Computed properties of CaSnBi2O8 (Imm2)

CaSnBi2O8 was modelled from CaSnAs2O8 (C2/m; itself a constructed crystal) by replacing As by Bi, then rearranging the Ca and Bi atoms into a pattern of space group Imm2.

The geometry is from r2SCAN (VASP, 520 eV cutoff) under symmetry constraints. Single-point runs followed with the hybrid HSE06 (VASP).

Computing times, on virtual CPUs of a shared Intel Xeon server
Method | k-points | One run
r2SCAN (VASP) | 4×4×4 | not given
r2SCAN (GPAW) | 4×4×4 | 34 min on 8 CPUs
mBEEF (VASP) | 4×4×4 | not given
TPSS (VASP) | 4×4×4 | not given
r2SCAN0 (VASP) | 2×2×2 | not given
HSE06 (VASP) | 2×2×2 | not given
One run is the wall time to compute the 24-atom cell from scratch, at fixed geometry with those k-points, plus any analysis of its bands, orbitals and charges, which differs between methods.

Spin-orbit coupling is left out of the properties listed below, though the crystal holds Bi.

Property | Method and value
Band gap (eV) | r2SCAN gives 0.00, HSE06 gives 0.41
Formation energy (eV/atom) | r2SCAN gives −1.519
Volume per atom (Å³) | r2SCAN gives 13.81

It has no band gap in r2SCAN. r2SCAN0 typically makes a semiconductor's gap 0.7 eV too wide. The hybrid r2SCAN0 in the program VASP disagrees on the band gap, giving 1.30 eV.

At 0 K, the machine-learned potential MACE-MPA-0+D3(BJ) finds no imaginary vibration at the zone centre. In r2SCAN another ordering, of space group Cmmm, lies 43 meV/atom lower.

Orthorhombic, Imm2 (No. 44), with a = 6.989 Å, b = 7.048 Å, c = 13.454 Å
O 4d (0, 0.305, 0.2472), 4d (0, 0.289, 0.7444), 4d (0, 0.313, 0.4998), 4d (0, 0.306, 0.0139), 4c (0.185, 0, 0.6214), 4c (0.201, 0, 0.1400), 4c (0.202, 0, 0.8610), 4c (0.182, 0, 0.3733)
Ca 2a (0, 0, 0.0003), 2b (1/2, 0, 0.3787)
Bi 2a (0, 0, 0.4950), 2b (0, 1/2, 0.3697), 2b (0, 1/2, 0.1203), 2b (1/2, 0, 0.1365)
Sn 2a (0, 0, 0.2510), 2a (0, 0, 0.7463)